Relaxed crystal structures

Cu2WSe4 (I-42m), relaxed in r2SCAN:
{"group": "I-42m", "cell": {"a": 5.554, "c": 11.257}, "sites": [["W", "2a", 0, 0, 0], ["Cu", "4c", 0, 0.5, 0], ["Se", "8i", 0.242, 0.242, 0.125]]}

Cu2WTe4 (I-42m), relaxed in r2SCAN:
{"group": "I-42m", "cell": {"a": 5.784, "c": 12.262}, "sites": [["W", "2a", 0, 0, 0], ["Cu", "4c", 0, 0.5, 0], ["Te", "8i", 0.2493, 0.2493, 0.1277]]}

AgCuWTe4 (I222), relaxed in r2SCAN:
{"group": "I222", "cell": {"a": 5.829, "b": 6.157, "c": 12.16}, "sites": [["W", "2a", 0, 0, 0], ["Cu", "2b", 0.5, 0, 0], ["Ag", "2d", 0, 0.5, 0], ["Te", "8k", 0.2522, 0.2255, 0.1318]]}

CuAuWTe4 (I222), relaxed in r2SCAN:
{"group": "I222", "cell": {"a": 5.839, "b": 5.982, "c": 12.238}, "sites": [["W", "2a", 0, 0, 0], ["Cu", "2b", 0.5, 0, 0], ["Au", "2d", 0, 0.5, 0], ["Te", "8k", 0.2537, 0.2306, 0.1318]]}

CuAuWTe4 (P-42c), relaxed in r2SCAN:
{"group": "P-42c", "cell": {"a": 6.042, "c": 11.645}, "sites": [["W", "2a", 0, 0, 0.25], ["Cu", "2e", 0, 0, 0], ["Au", "2b", 0.5, 0, 0.25], ["Te", "8n", 0.2282, 0.2673, 0.1239]]}

CuTaWSe4 (Pmn21), relaxed in r2SCAN:
{"group": "Pmn2_1", "cell": {"a": 3.426, "b": 5.942, "c": 13.691}, "sites": [["Ta", "2a", 0, 0.0979, 0.25], ["W", "2a", 0, 0.4255, 0.7483], ["Cu", "2a", 0, 0.0893, 0.4628], ["Se", "2a", 0, 0.4354, 0.3728], ["Se", "2a", 0, 0.421, 0.1272], ["Se", "2a", 0, 0.0848, 0.6319], ["Se", "2a", 0, 0.0955, 0.8692]]}

CuTaW2Te6 (Cmc21), relaxed in r2SCAN:
{"group": "Cmc2_1", "cell": {"a": 10.998, "b": 6.312, "c": 14.353}, "sites": [["Ta", "4a", 0, 0.3172, 0.25], ["W", "8b", 0.3273, 0.3368, 0.2439], ["Cu", "4a", 0, 0.3324, 0.4519], ["Te", "4a", 0, 0.6867, 0.3656], ["Te", "4a", 0, 0.6651, 0.1277], ["Te", "8b", 0.3209, 0.6524, 0.3726], ["Te", "8b", 0.3332, 0.6641, 0.1203]]}

CuNbW2Te6 (Cmc21), relaxed in r2SCAN:
{"group": "Cmc2_1", "cell": {"a": 11.002, "b": 6.32, "c": 14.361}, "sites": [["Nb", "4a", 0, 0.3187, 0.25], ["W", "8b", 0.3281, 0.3349, 0.2438], ["Cu", "4a", 0, 0.3314, 0.4512], ["Te", "4a", 0, 0.6875, 0.3664], ["Te", "4a", 0, 0.6651, 0.1268], ["Te", "8b", 0.3205, 0.6511, 0.3723], ["Te", "8b", 0.3328, 0.6628, 0.1205]]}

CuAuWTe4 (Ama2), relaxed in r2SCAN:
{"group": "Ama2", "cell": {"a": 8.37, "b": 8.348, "c": 12.297}, "sites": [["Cu", "4a", 0, 0, 0], ["Au", "4a", 0, 0, 0.5058], ["W", "4b", 0.25, 0.7547, 0.0026], ["Te", "4b", 0.25, 0.005, 0.1243], ["Te", "4b", 0.25, 0.5212, 0.1436], ["Te", "8c", 0.0086, 0.7589, 0.8711]]}

CuAuWTe4 (P21/m), relaxed in r2SCAN:
{"group": "P2_1/m", "cell": {"a": 13.685, "b": 3.718, "c": 7.659, "beta": 95.19}, "sites": [["W", "2e", 0.0757, 0.25, 0.071], ["Au", "2e", 0.6581, 0.25, -0.2826], ["Cu", "2e", 0.4638, 0.25, 0.4138], ["Te", "2e", 1.0113, 0.25, 0.729], ["Te", "2e", 0.2108, 0.25, 0.3756], ["Te", "2e", 0.4615, 0.25, 0.7619], ["Te", "2e", 0.7877, 0.25, 0.0346]]}

AuWTe4 (P21/m), no spin, relaxed in r2SCAN:
{"group": "P2_1/m", "cell": {"a": 13.589, "b": 3.598, "c": 7.411, "beta": 96.97}, "sites": [["W", "2e", 0.0839, 0.25, 0.0212], ["Au", "2e", 0.6323, 0.25, -0.0175], ["Te", "2e", 0.9517, 0.25, 0.7179], ["Te", "2e", 0.2729, 0.25, 0.233], ["Te", "2e", 0.4503, 0.25, 0.778], ["Te", "2e", 0.815, 0.25, 0.18]]}
